Relaxed structures from a DFT study of these cases:
- tetrakis(dimethylamido)hafnium adsorbed on a full inhibitor layer of trimethoxy(propyl)silane (bound by Si(nPr)(OMe)3 + H* → SiC5H13O2* + CH4O; 2.0 per nm²) on amorphous WO3 with 4.1 OH per nm² (a model of tungsten's native oxide)
- the reaction O-H* + Hf(NMe2)4 → O-Hf(NMe2)3* + HNMe2 (Hf(NMe2)4 = tetrakis(dimethylamido)hafnium) at a full inhibitor layer of trimethoxy(propyl)silane (bound by Si(nPr)(OMe)3 + H* → SiC5H13O2* + CH4O; 2.0 per nm²) on amorphous WO3 with 4.1 OH per nm² (a model of tungsten's native oxide)
- the reaction O-[C5H13O2Si]* + Hf(NMe2)4 → O-Hf(NMe2)3* + [C5H13O2Si]NMe2 (Hf(NMe2)4 = tetrakis(dimethylamido)hafnium) at a full inhibitor layer of trimethoxy(propyl)silane (bound by Si(nPr)(OMe)3 + H* → SiC5H13O2* + CH4O; 2.0 per nm²) on amorphous WO3 with 4.1 OH per nm² (a model of tungsten's native oxide)
- tetrakis(dimethylamido)hafnium adsorbed on a full inhibitor layer of trimethoxy(propyl)silane (bound by Si(nPr)(OMe)3 + H* → SiC5H13O2* + CH4O; 2.0 per nm²), less one molecule per cell, on amorphous WO3 with 4.1 OH per nm² (a model of tungsten's native oxide)
- the reaction O-H* + Hf(NMe2)4 → O-Hf(NMe2)3* + HNMe2 (Hf(NMe2)4 = tetrakis(dimethylamido)hafnium) at a full inhibitor layer of trimethoxy(propyl)silane (bound by Si(nPr)(OMe)3 + H* → SiC5H13O2* + CH4O; 2.0 per nm²), less one molecule per cell, on amorphous WO3 with 4.1 OH per nm² (a model of tungsten's native oxide)
- the reaction O-[C5H13O2Si]* + Hf(NMe2)4 → O-Hf(NMe2)3* + [C5H13O2Si]NMe2 (Hf(NMe2)4 = tetrakis(dimethylamido)hafnium) at a full inhibitor layer of trimethoxy(propyl)silane (bound by Si(nPr)(OMe)3 + H* → SiC5H13O2* + CH4O; 2.0 per nm²), less one molecule per cell, on amorphous WO3 with 4.1 OH per nm² (a model of tungsten's native oxide)
- the reaction Hf(NMe2)4 → HfC8H24N4(H2)* (in which the surface's O-H bond parts, with what it took from the surface in brackets; Hf(NMe2)4 = tetrakis(dimethylamido)hafnium) at a full inhibitor layer of trimethoxy(propyl)silane (bound by Si(nPr)(OMe)3 + H* → SiC5H13O2* + CH4O; 2.0 per nm²), less one molecule per cell, on amorphous WO3 with 4.1 OH per nm² (a model of tungsten's native oxide)

They can include metastable forms and reference structures, such as a clean host or a free molecule. Learned potentials proposed many of the starting structures, and made any amorphous part.

A slab (C15H42O81Si3W24), relaxed in r2SCAN+rVV10 with the first 41 atoms held:
165
Lattice="13 0 0 -6.5 11.2583 0 0 0 30" pbc="T T F"
O 9.265 6.312 6
O 4.03 7.802 6.834
O 5.083 1.396 6.901
O 6.802 7.093 6.995
W 8.525 6.497 7.505
O 9.619 2.319 7.848
W 5.19 7.299 7.954
O -4.59 11.031 8.09
O 8.461 4.839 8.161
O -3.351 7.589 8.39
W 5.209 1.922 8.495
O -0.436 8.037 8.541
O 4.078 3.421 8.591
O 6.772 2.964 8.651
O 0 2.267 8.779
O 4.562 5.848 8.786
O 1.914 5.646 9.039
W 8.707 3.062 9.056
O 5.324 8.605 9.173
O 6.236 0.538 9.312
O -2.498 9.727 9.434
O 3.776 1.086 9.534
O 7.17 6.813 9.628
W -1.751 8.041 9.59
W 3.143 4.679 9.686
W -3.952 10.958 9.659
O -5.116 9.355 10.006
O -2.032 6.262 10.066
O 8.383 1.628 10.191
O 9.856 3.882 10.182
O 2.038 3.284 10.321
W 0.402 2.379 10.408
O 1.269 0.734 10.642
W 6.707 8.163 10.662
O -0.513 4.042 10.75
W 7.045 0.512 11.014
O 11.819 1.503 11.228
O 2.555 7.682 11.188
O 1.342 10.29 11.179
O 3.686 5.254 11.291
O -0.996 8.367 11.286
O 5.664 9.831 11.293
W -1.933 4.947 11.437
O 5.265 7.304 11.619
O 5.386 0.162 11.751
O -3.482 10.345 11.758
O 9.228 5.735 12.001
O 7.738 7.903 12.213
W 5.098 11.232 12.193
O -1.009 6.106 12.432
W 3.577 7.036 12.377
O 7.295 1.626 12.549
O 3.223 1.63 12.566
O 0.595 2.661 12.74
O 3.436 11 12.714
O 10.591 3.745 12.786
W 3.876 0.109 12.926
W -0.69 8.197 13.175
O -2.708 7.735 13.31
O 1.031 8.803 13.282
W 8.781 6.815 13.354
O 2.26 6.117 13.504
O 3.625 8.489 13.538
O 6.097 11.224 13.631
O -1.352 9.709 13.74
O 4.596 5.846 13.987
O 7.209 5.978 14.053
O 5.282 0.985 14.202
O 2.616 3.568 14.207
O 6.183 3.514 14.284
W 6.824 1.846 14.379
W 0.777 3.17 14.407
W 2.42 9.803 14.364
O 7.928 0.027 14.477
O 9.69 5.459 14.549
O -3.742 10.863 14.476
O 8.711 2.85 14.58
O -0.709 4.212 14.603
O 11.064 1.879 14.739
W 10.244 3.718 14.691
H -0.678 6.237 14.776
O -0.518 7.199 14.752
W 3.088 5.254 14.989
O -4.643 8.14 14.968
O 3.992 10.531 15.285
O 0.542 1.73 15.435
W 6.172 5.241 15.4
W 11.831 0.495 15.654
W -4.581 9.782 15.667
O 1.912 8.947 15.771
O 1.403 4.506 15.909
O 4.466 4.511 16.008
O 6.768 10.484 16.036
H 2.343 7.5 16.078
O 6.885 1.705 16.228
O 2.82 6.628 16.177
O 7.34 4.543 16.426
H 0.696 4.973 16.43
O 5.886 6.781 16.42
H -0.319 10.208 16.358
O 10.542 3.864 16.538
H 3.736 2.171 16.958
O -3.58 9.799 17.044
H 8.861 6.555 17.065
H -2.502 7.228 17.152
H 4.054 9.111 17.23
O 11.48 0.896 17.273
O -0.557 5.507 17.295
H 0.204 7.409 17.392
C -0.37 10.143 17.448
C -3.325 6.814 17.743
H -1.122 9.402 17.717
Si 6.464 1.562 17.823
H 0.609 9.827 17.824
Si -1.841 4.615 17.866
O 7.017 8.538 17.895
O 5.738 0.12 18.017
C 3.936 2.408 18.008
H 0.296 2.519 18.048
Si 6.02 7.233 18.013
C 0.018 6.575 18.068
O 5.326 2.649 18.231
H 8.823 1.305 18.334
H 3.395 3.318 18.265
C 3.854 8.827 18.265
H -3.666 7.566 18.449
H 2.792 8.598 18.36
O -2.916 5.66 18.483
H 0.963 6.242 18.504
H 3.59 1.578 18.627
H 7.537 5.418 18.592
H 6.764 10.471 18.561
O 4.597 7.679 18.654
C 7.983 1.798 18.843
H 8.229 2.868 18.856
H -0.661 6.893 18.861
C 7.094 9.505 18.946
H 4.096 9.673 18.915
C 0.125 2.932 19.048
H 10.996 2.57 19.145
H 5.907 5.062 19.078
C 6.658 5.862 19.066
C -1.324 3.426 19.171
H 0.815 3.776 19.15
H -4.872 9.588 19.282
H 6.46 9.226 19.792
H -0.238 1.028 19.997
H 1.468 1.501 19.992
C 0.447 1.874 20.094
H -1.472 3.906 20.146
H 7.548 0.2 20.229
C 7.836 1.256 20.271
C 7.018 6.274 20.499
H 7.756 7.084 20.479
H 9.941 0.877 20.624
H 7.01 1.77 20.772
H 8.5 4.737 20.802
H 6.134 6.673 21.007
C 9.107 1.402 21.098
H 0.333 2.276 21.104
H 9.392 2.452 21.194
H 6.877 4.276 21.322
C 7.591 5.102 21.286
H 8.98 0.995 22.103
H 7.84 5.383 22.311

A slab (C23H66HfN4O81Si3W24), relaxed in r2SCAN+rVV10 with the first 41 atoms held:
202
Lattice="13 0 0 -6.5 11.2583 0 0 0 32.5" pbc="T T F"
O 9.265 6.312 6
O 4.03 7.802 6.834
O 5.083 1.396 6.901
O 6.802 7.093 6.996
W 8.525 6.497 7.505
O 9.619 2.319 7.848
W 5.19 7.299 7.954
O -4.59 11.031 8.09
O 8.461 4.839 8.161
O -3.351 7.589 8.39
W 5.209 1.922 8.495
O -0.436 8.037 8.541
O 4.078 3.421 8.591
O 6.772 2.964 8.651
O 0 2.267 8.779
O 4.562 5.848 8.786
O 1.914 5.646 9.039
W 8.707 3.062 9.056
O 5.324 8.605 9.173
O 6.236 0.538 9.312
O -2.498 9.727 9.434
O 3.776 1.086 9.534
O 7.17 6.813 9.628
W -1.751 8.041 9.59
W 3.143 4.679 9.686
W -3.952 10.958 9.659
O -5.116 9.355 10.006
O -2.032 6.262 10.066
O 8.383 1.628 10.191
O 9.856 3.882 10.182
O 2.038 3.284 10.321
W 0.402 2.379 10.408
O 1.269 0.734 10.642
W 6.707 8.163 10.662
O -0.513 4.042 10.75
W 7.045 0.512 11.014
O 11.819 1.503 11.228
O 2.555 7.682 11.188
O 1.342 10.29 11.179
O 3.686 5.254 11.291
O -0.996 8.367 11.286
O 5.694 9.828 11.325
W -1.944 4.927 11.459
O 5.283 7.287 11.619
O 5.364 0.215 11.733
O -3.499 10.394 11.756
O 9.214 5.732 12.025
O 7.733 7.909 12.227
W 5.138 11.24 12.219
O -1.022 6.106 12.446
W 3.575 7.027 12.368
O 7.291 1.629 12.535
O 3.213 1.672 12.668
O 3.484 11.003 12.715
O 10.589 3.758 12.8
W 3.879 0.13 12.932
O 0.655 2.869 12.853
W -0.721 8.162 13.17
O 2.345 6.049 13.431
W 8.728 6.8 13.367
O -2.735 7.708 13.387
O 0.988 8.662 13.4
O 3.614 8.481 13.549
O -1.376 9.712 13.635
O 12.634 0.012 13.67
O 4.652 5.924 14.103
O 7.236 5.907 14.099
O 5.319 0.953 14.204
O 6.186 3.464 14.331
W 6.877 1.803 14.37
W 2.479 9.761 14.447
O 1.454 11.236 14.42
O 8.665 2.819 14.488
W 0.756 3.293 14.532
O -3.724 10.837 14.49
O 9.695 5.461 14.613
O 10.956 1.819 14.762
O 2.598 3.49 14.792
W 10.184 3.714 14.763
O -0.913 4.083 14.791
O -0.644 7.153 14.827
H -1.423 6.577 14.911
O 8.291 8.126 14.981
W 3.148 5.369 15.086
H 0.489 5.877 15.247
O 4.036 10.495 15.311
O 1.113 5.126 15.393
O 0.454 1.815 15.512
W 6.198 5.129 15.481
W 11.832 0.536 15.668
W -4.595 9.767 15.667
O 1.96 8.989 15.875
H 0.029 10.044 15.905
H -1.655 10.564 16.015
H 3.847 1.731 16.141
O 4.561 4.481 16.114
O 6.787 10.508 16.082
O 6.989 1.606 16.237
O 2.994 6.547 16.331
O 7.35 4.433 16.53
O 6.054 6.736 16.518
O 10.186 3.677 16.635
C -0.83 10.118 16.559
H 4.066 8.571 16.851
H -1.122 9.121 16.888
H -3.72 6.515 16.97
H -1.977 6.853 17.019
O -3.588 9.761 17.042
C 3.723 1.768 17.226
O 11.478 0.914 17.3
H 3.014 2.562 17.446
H 3.331 0.814 17.589
H 1.394 3.591 17.555
C -2.865 6.673 17.633
Si 6.308 1.23 17.683
O -0.525 4.212 17.746
H 5.254 9.616 17.675
O -0.506 10.891 17.713
C 4.413 8.946 17.809
O 4.941 2.084 17.886
H 0.024 7.266 17.905
H 2.294 7.897 17.889
H 1.163 5.929 18.005
O 7.279 8.502 17.95
Si -2.116 4.092 18.073
Si 6.297 7.196 18.052
H 0.309 2.368 18.243
C 0.547 3.435 18.224
H -3.047 7.558 18.242
H 3.62 9.493 18.312
O -2.685 5.559 18.498
C 0.774 6.787 18.54
H 0.898 9.614 18.539
H 3.255 5.284 18.576
O 4.826 7.812 18.634
H -5.889 10.437 18.642
H 7.868 5.517 18.664
H 4.565 4.138 18.8
N 1.878 7.732 18.809
H 8.354 1.18 19.012
C 7.409 9.451 19.011
C 7.351 1.598 19.153
H 7.475 2.684 19.235
H 0.848 3.76 19.223
C 7.006 5.936 19.195
H 10.8 1.983 19.346
C 3.721 4.611 19.314
H 6.315 5.104 19.341
C 1.341 9.01 19.331
H -4.549 9.494 19.327
H 2.999 3.815 19.546
H 0.313 6.476 19.477
C 10.564 3.029 19.555
H 9.495 3.07 19.778
H 2.126 9.602 19.821
H 6.777 9.182 19.859
H 0.584 8.787 20.08
H 4.429 10.252 20.242
H 0.016 11.223 20.298
C 6.707 1.034 20.429
Hf 3.417 7.199 20.396
H 8.162 7.33 20.375
N 4.115 5.334 20.511
C 7.475 6.496 20.545
H 5.721 1.492 20.564
H -0.579 3.365 20.624
C -1.648 3.529 20.779
H -1.773 4.612 20.883
H 9.081 5.099 20.854
H 5.5 3.885 21.149
H 6.622 6.906 21.099
C 4.6 9.993 21.29
H 1.635 4.87 21.372
C 8.196 5.451 21.385
C 4.65 4.468 21.528
N 4.363 8.59 21.543
H 5.634 10.284 21.528
H 8.544 0.807 21.556
H 7.554 4.591 21.583
C 7.552 1.253 21.674
H 0.145 5.734 21.787
N 1.904 6.921 21.758
H 7.701 2.318 21.865
H 3.897 3.745 21.876
H 3.944 10.629 21.907
H 11.048 1.763 21.999
C 1.223 5.665 21.998
C 10.936 2.848 22.076
H 9.891 3.057 22.309
H 8.516 5.859 22.347
H 4.994 5.045 22.389
H 0.259 8.118 22.371
H 1.844 8.912 22.435
H 7.087 0.815 22.561
C 1.329 7.961 22.587
H -1.456 3.191 22.916
C 4.684 8.248 22.915
H 1.319 5.35 23.049
H 4.417 7.21 23.129
H 5.758 8.371 23.121
H 4.136 8.881 23.63
H 1.398 7.704 23.655

A slab (C21H59HfN3O81Si3W24), relaxed in r2SCAN+rVV10 with the first 41 atoms held:
192
Lattice="13 0 0 -6.5 11.2583 0 0 0 32.5" pbc="T T F"
O 9.265 6.312 6
O 4.03 7.802 6.834
O 5.083 1.396 6.901
O 6.802 7.093 6.996
W 8.525 6.497 7.505
O 9.619 2.319 7.848
W 5.19 7.299 7.954
O -4.59 11.031 8.09
O 8.461 4.839 8.161
O -3.351 7.589 8.39
W 5.209 1.922 8.495
O -0.436 8.037 8.541
O 4.078 3.421 8.591
O 6.772 2.964 8.651
O 0 2.267 8.779
O 4.562 5.848 8.786
O 1.914 5.646 9.039
W 8.707 3.062 9.056
O 5.324 8.605 9.173
O 6.236 0.538 9.312
O -2.498 9.727 9.434
O 3.776 1.086 9.534
O 7.17 6.813 9.628
W -1.751 8.041 9.59
W 3.143 4.679 9.686
W -3.952 10.958 9.659
O -5.116 9.355 10.006
O -2.032 6.262 10.066
O 8.383 1.628 10.191
O 9.856 3.882 10.182
O 2.038 3.284 10.321
W 0.402 2.379 10.408
O 1.269 0.734 10.642
W 6.707 8.163 10.662
O -0.513 4.042 10.75
W 7.045 0.512 11.014
O 11.819 1.503 11.228
O 2.555 7.682 11.188
O 1.342 10.29 11.179
O 3.686 5.254 11.291
O -0.996 8.367 11.286
O 5.678 9.819 11.32
W -1.942 4.932 11.457
O 5.282 7.272 11.628
O 5.352 0.222 11.722
O -3.503 10.381 11.742
O 9.227 5.737 12.006
O 7.733 7.904 12.223
W 5.147 11.243 12.214
O -1.008 6.106 12.439
W 3.575 7.031 12.371
O 7.306 1.585 12.552
O 3.185 1.637 12.726
O 3.487 11.047 12.714
O 10.596 3.755 12.793
W 3.878 0.096 12.932
O 0.681 2.951 12.87
W -0.695 8.16 13.163
W 8.737 6.791 13.36
O -2.728 7.695 13.392
O 1.005 8.676 13.369
O 3.669 8.536 13.479
O 12.672 0.018 13.644
O 2.383 6.129 13.558
O -1.369 9.704 13.625
O 7.232 5.855 14.031
O 5.326 0.924 14.193
O 4.638 6.01 14.246
O 6.187 3.434 14.304
W 6.882 1.759 14.397
W 2.544 9.784 14.419
O 8.674 2.778 14.499
W 0.768 3.383 14.546
O -3.71 10.752 14.483
O 1.461 11.223 14.471
O 9.675 5.436 14.594
O 11.029 1.847 14.701
W 10.185 3.693 14.748
O 2.646 3.609 14.772
O -0.894 4.147 14.787
O -0.616 7.151 14.81
H -1.377 6.554 14.895
O 8.279 8.081 14.98
W 3.17 5.404 15.225
H 0.52 5.947 15.343
O 4.073 10.55 15.285
W 6.245 5.073 15.437
O 0.507 1.882 15.494
O 1.136 5.188 15.49
W 11.898 0.574 15.642
W -4.577 9.716 15.687
O 2.087 8.886 15.788
H 0.026 9.814 15.801
H 3.835 1.591 15.959
H -1.516 10.66 15.979
O 4.603 4.446 16.133
O 6.837 10.559 16.065
O 6.919 1.595 16.26
O 6.163 6.709 16.43
O 7.401 4.396 16.495
C -0.781 10.038 16.486
O 10.209 3.639 16.602
O 3.037 6.393 16.71
H 4.627 8.931 16.693
H -2.429 6.724 16.839
H -1.266 9.115 16.785
C 3.609 1.643 17.025
O -3.531 9.706 17.032
H 8.889 6.235 17.062
H 3.02 2.542 17.193
H 0.715 7.829 17.238
H 3.021 0.774 17.326
O 11.526 0.973 17.259
H -0.568 6.646 17.487
C -3.195 6.508 17.588
O -0.259 10.689 17.644
Si 6.248 1.058 17.683
H 1.414 3.692 17.724
O 4.776 1.727 17.818
O -0.558 4.157 17.793
O 7.271 8.567 17.837
C 4.402 9.008 17.752
Si 6.336 7.227 17.947
H 3.324 9.125 17.88
C 0.09 7.354 17.997
Si -2.152 4.029 18.083
H -3.352 7.416 18.168
H 4.9 9.867 18.199
H 0.388 2.409 18.403
C 0.549 3.491 18.359
H 4.049 4.11 18.404
O 4.831 7.793 18.416
O -2.806 5.47 18.474
H -0.533 8.137 18.454
H -5.741 10.481 18.592
H 7.472 5.225 18.687
Hf 2.892 6.73 18.932
C 7.429 9.463 18.947
N 0.891 6.684 18.991
H 8.139 1.138 19.218
C 7.118 1.533 19.231
C 6.857 5.975 19.194
H 10.731 1.882 19.255
H 7.197 2.625 19.296
H -4.559 9.38 19.34
H 0.777 3.877 19.355
C 10.446 2.909 19.496
C 3.91 3.983 19.483
H 5.944 5.456 19.51
H 9.359 2.908 19.61
H 3.199 3.158 19.634
H 6.706 9.237 19.734
H 4.878 3.645 19.88
H -0.732 5.702 19.902
H 1.002 9.054 19.92
N 3.47 5.21 20.117
H 8.552 6.931 20.139
C 0.123 6.332 20.163
H 2.274 10.235 20.245
H -0.25 11.154 20.341
C 6.354 0.979 20.446
H 5.336 1.381 20.442
C 7.602 6.481 20.438
N 2.877 8.212 20.354
C 1.88 9.245 20.534
H -0.819 3.317 20.734
H -0.283 7.23 20.654
C -1.909 3.339 20.824
H 4.54 9.467 20.797
H 8.437 4.552 20.928
H 0.74 5.803 20.892
H 7.028 7.265 20.943
H -2.172 4.378 21.046
H 4.801 7.727 21.058
C 4.06 8.527 21.125
C 7.868 5.346 21.416
C 3.379 5.069 21.553
H 1.563 9.33 21.586
H 8.024 0.859 21.819
C 7.026 1.3 21.773
H 10.885 1.402 21.779
H 2.667 4.278 21.832
H 6.929 4.913 21.773
H 7.134 2.38 21.906
C 10.668 2.454 21.988
H 4.352 4.789 21.985
H 3.051 6.004 22.008
H 9.595 2.538 22.17
H 3.811 8.657 22.189
H 8.436 5.684 22.285
H 6.45 0.914 22.616
H 11.187 2.73 22.908

A slab (C16H47HfN3O79Si2W24), relaxed in r2SCAN+rVV10 with the first 41 atoms held:
172
Lattice="13 0 0 -6.5 11.2583 0 0 0 32.5" pbc="T T F"
O 9.265 6.312 6
O 4.03 7.802 6.834
O 5.083 1.396 6.901
O 6.802 7.093 6.996
W 8.525 6.497 7.505
O 9.619 2.319 7.848
W 5.19 7.299 7.954
O -4.59 11.031 8.09
O 8.461 4.839 8.161
O -3.351 7.589 8.39
W 5.209 1.922 8.495
O -0.436 8.037 8.541
O 4.078 3.421 8.591
O 6.772 2.964 8.651
O 0 2.267 8.779
O 4.562 5.848 8.786
O 1.914 5.646 9.039
W 8.707 3.062 9.056
O 5.324 8.605 9.173
O 6.236 0.538 9.312
O -2.498 9.727 9.434
O 3.776 1.086 9.534
O 7.17 6.813 9.628
W -1.751 8.041 9.59
W 3.143 4.679 9.686
W -3.952 10.958 9.659
O -5.116 9.355 10.006
O -2.032 6.262 10.066
O 8.383 1.628 10.191
O 9.856 3.882 10.182
O 2.038 3.284 10.321
W 0.402 2.379 10.408
O 1.269 0.734 10.642
W 6.707 8.163 10.662
O -0.513 4.042 10.75
W 7.045 0.512 11.014
O 11.819 1.503 11.228
O 2.555 7.682 11.188
O 1.342 10.29 11.179
O 3.686 5.254 11.291
O -0.996 8.367 11.286
O 5.67 9.835 11.301
W -1.932 4.942 11.443
O 5.266 7.305 11.619
O 5.378 0.176 11.745
O -3.489 10.358 11.777
O 9.236 5.738 11.997
O 7.746 7.9 12.2
W 5.12 11.237 12.212
O -0.998 6.108 12.426
W 3.584 7.045 12.377
O 7.298 1.617 12.546
O 3.213 1.65 12.567
O 3.46 11.001 12.722
O 0.552 2.705 12.791
O 10.611 3.764 12.798
W 3.879 0.133 12.931
W -0.688 8.181 13.167
W 8.771 6.806 13.347
O 1.034 8.79 13.283
O -2.703 7.712 13.364
O 3.656 8.494 13.53
O 2.266 6.171 13.572
O 6.134 11.205 13.65
O -1.359 9.696 13.714
O 4.595 5.79 13.938
O 7.243 5.926 14.021
O 5.287 0.985 14.195
O 2.587 3.576 14.232
O 6.192 3.511 14.292
W 6.826 1.862 14.373
W 2.411 9.777 14.372
O 8.701 2.828 14.537
W 0.74 3.196 14.456
O -3.713 10.914 14.519
O 1.416 11.248 14.476
O 9.688 5.452 14.579
O 11.084 1.876 14.656
W 10.214 3.717 14.718
O -0.753 4.229 14.706
H -0.65 6.201 14.71
O -0.477 7.161 14.729
O 8.253 8.186 14.896
W 3.132 5.231 14.975
O 3.974 10.55 15.307
W 6.194 5.298 15.431
O 0.555 1.734 15.457
W 11.799 0.517 15.637
W -4.666 9.813 15.606
O 1.961 8.893 15.774
H -0.638 10.379 15.83
O 1.406 4.592 15.913
O 4.486 4.479 15.988
O 6.682 10.432 16.083
O 6.928 1.686 16.221
O 5.805 6.849 16.244
H 2.48 7.419 16.184
O 3.045 6.613 16.318
O 7.323 4.623 16.525
O 10.388 3.729 16.572
H 0.774 4.935 16.574
H -2.156 7.437 16.66
H -0.198 8.962 16.783
C -0.638 9.954 16.834
O -3.811 9.676 17.073
O 11.45 1.033 17.224
H -1.665 9.889 17.189
H -0.703 6.928 17.551
C -1.781 7.1 17.628
Si 6.489 1.103 17.695
O 0.148 10.743 17.729
O 4.917 1.537 17.827
H 1.117 2.885 17.787
H 2.841 10.357 17.79
O -0.372 4.306 17.905
Si -2.021 4.384 17.975
O -2.465 5.931 18.036
H 4.571 10.037 18.035
H 7.598 6.379 18.073
Hf 4.739 7.184 18.051
H 3.04 0.873 18.31
H 3.33 3.737 18.367
H 2.438 5.265 18.375
H -1.962 7.881 18.367
H 8.438 7.892 18.412
C 0.355 3.214 18.492
C 3.574 9.89 18.46
H 1.216 8.672 18.607
H -0.3 2.371 18.711
H 7.659 2.898 18.675
N 3.315 8.481 18.656
C 4.02 0.981 18.778
H 8.607 1.435 18.776
C 7.675 7.201 18.788
C 3.206 4.691 18.897
C 7.604 1.841 18.952
N 4.455 5.415 18.964
N 6.4 7.871 18.986
H -2.156 11.251 19.119
H 5.57 3.663 19.22
C 2.009 8.23 19.224
H 1.826 7.158 19.321
H 0.837 3.556 19.407
H 3.557 10.442 19.412
H 10.438 2.516 19.505
C 10.337 3.605 19.516
H 9.263 3.812 19.547
H 7.222 9.736 19.548
H 3.929 1.644 19.644
C 5.438 4.643 19.693
H 6.405 5.146 19.713
H 8.057 6.784 19.733
H 2.831 4.472 19.909
C 6.538 8.961 19.929
H 5.574 9.424 20.138
H 1.921 8.673 20.226
C 7.216 1.684 20.428
H 0.314 10.806 20.362
H 6.18 2.003 20.575
H 5.121 4.473 20.733
H -2.071 5.295 20.728
H -0.942 3.959 20.789
C -2.008 4.203 20.77
H 6.954 8.603 20.882
H 1.935 11.217 20.899
C 7.388 0.265 20.953
H 7.824 2.365 21.032
H 7.07 0.187 21.994
H 10.375 2.614 22.113
C 10.34 3.705 22.053
H 9.289 4.003 22.094
H -2.163 4.107 22.938

A molecule (C7H19NO2Si), relaxed in r2SCAN+rVV10:
30
C7H19NO2Si
Si -0.304 0.548 0.111
C 2.282 -2.457 1.56
C 1.569 -1.517 0.597
C 0.55 -0.608 1.291
H 1.565 -3.101 2.075
H 3 -3.098 1.044
H 2.824 -1.894 2.323
H 2.309 -0.906 0.068
H 1.062 -2.103 -0.178
H -0.207 -1.217 1.798
H 1.038 -0.03 2.085
C -2.241 2.353 0.498
O -1.376 1.369 1.044
H -2.878 2.726 1.3
H -1.675 3.189 0.077
H -2.872 1.932 -0.291
C 1.725 2.284 0.139
O 0.779 1.548 -0.615
H 1.25 2.829 0.962
H 2.497 1.629 0.556
H 2.204 3.005 -0.524
C -2.297 -0.994 -0.944
N -1.115 -0.196 -1.192
C -0.563 -0.38 -2.518
H -3.092 -0.75 -1.66
H -2.095 -2.072 -1.033
H -2.683 -0.805 0.059
H -0.281 -1.427 -2.701
H 0.32 0.243 -2.647
H -1.296 -0.099 -3.284
